Relaxed structures: InOCl on PbI2

In the stack, the two sheets are strained by up to about 3% to share a cell.

The stack (Cl28I24In28O28Pb12), relaxed in r2SCAN+rVV10:
120
Lattice="9.0147 0 0 0.4447 23.2096 0 0 0 26.905" pbc="T T F"
I 0.065 2.586 6.961
I 4.572 2.588 6.96
I 2.391 6.454 6.961
I 6.899 6.453 6.961
I 0.212 10.321 6.96
I 4.718 10.32 6.959
I 2.54 14.19 6.958
I 7.049 14.188 6.957
I 0.363 18.058 6.958
I 4.87 18.06 6.956
I 2.689 21.93 6.959
I 7.199 21.927 6.959
Pb -0.001 0 8.886
Pb 4.509 0.001 8.886
Pb 2.328 3.869 8.889
Pb 6.835 3.869 8.892
Pb 0.148 7.737 8.889
Pb 4.657 7.736 8.89
Pb 2.476 11.604 8.882
Pb 6.984 11.605 8.885
Pb 4.807 15.472 8.879
Pb 9.309 15.473 8.879
Pb 2.625 19.342 8.878
Pb 7.132 19.341 8.883
I 2.273 1.278 10.809
I 6.775 1.281 10.828
I 9.097 5.147 10.826
I 4.593 5.155 10.827
I 2.402 9.024 10.809
I 6.914 9.021 10.828
I 4.735 12.901 10.803
I 9.234 12.881 10.801
I 2.559 16.756 10.774
I 7.066 16.756 10.812
I 4.899 20.631 10.802
I 9.398 20.611 10.802
Cl 4.812 0.165 14.327
Cl 0.975 1.834 14.338
Cl 6.169 3.485 14.328
Cl 2.335 5.144 14.329
Cl 7.521 6.805 14.328
Cl 3.696 8.452 14.339
Cl 8.876 10.121 14.327
Cl 5.041 11.761 14.342
Cl 1.221 13.438 14.345
Cl 6.389 15.085 14.33
Cl 7.747 18.414 14.331
Cl 3.897 20.059 14.344
Cl 9.092 21.733 14.344
Cl 2.557 16.748 14.36
In 0.311 0.171 16.135
In 5.495 1.827 16.126
In 1.661 3.488 16.13
In 6.843 5.145 16.126
In 3.012 6.801 16.13
In 8.196 8.46 16.128
In 4.365 10.114 16.136
In 0.534 11.772 16.131
In 5.717 13.431 16.132
In 1.884 15.089 16.143
In 7.065 16.75 16.128
In 3.234 18.409 16.143
In 8.417 20.065 16.134
In 4.587 21.723 16.131
O 7.407 0.999 16.727
O 3.578 2.655 16.725
O 8.76 4.316 16.726
O 4.929 5.972 16.725
O 1.097 7.63 16.726
O 6.282 9.287 16.728
O 2.448 10.945 16.728
O 7.632 12.602 16.725
O 3.801 14.26 16.728
O 8.981 15.921 16.727
O 5.153 17.577 16.726
O 1.318 19.236 16.73
O 6.502 20.893 16.727
O 2.671 22.551 16.728
O 4.817 0.172 17.469
O 0.985 1.828 17.471
O 6.169 3.486 17.467
O 2.338 5.143 17.469
O 7.521 6.8 17.469
O 3.689 8.458 17.472
O 8.87 10.117 17.469
O 5.039 11.776 17.473
O 1.206 13.431 17.473
O 6.391 15.091 17.469
O 2.561 16.748 17.478
O 7.743 18.404 17.47
O 3.912 20.065 17.474
O 9.093 21.722 17.474
In 2.9 1 18.066
In 8.083 2.658 18.064
In 4.255 4.314 18.064
In 0.422 5.971 18.065
In 5.607 7.628 18.065
In 1.772 9.288 18.065
In 6.954 10.947 18.066
In 3.123 12.604 18.067
In 8.306 14.262 18.065
In 4.477 15.919 18.066
In 0.644 17.576 18.067
In 5.829 19.234 18.066
In 1.994 20.894 18.066
In 7.176 22.552 18.066
Cl 7.411 1.001 19.861
Cl 3.574 2.656 19.861
Cl 8.762 4.315 19.861
Cl 4.926 5.97 19.861
Cl 1.097 7.63 19.86
Cl 6.279 9.287 19.862
Cl 2.446 10.946 19.86
Cl 7.633 12.606 19.861
Cl 3.796 14.261 19.862
Cl 8.984 15.92 19.861
Cl 5.149 17.575 19.861
Cl 1.32 19.236 19.861
Cl 6.502 20.893 19.862
Cl 2.669 22.551 19.86
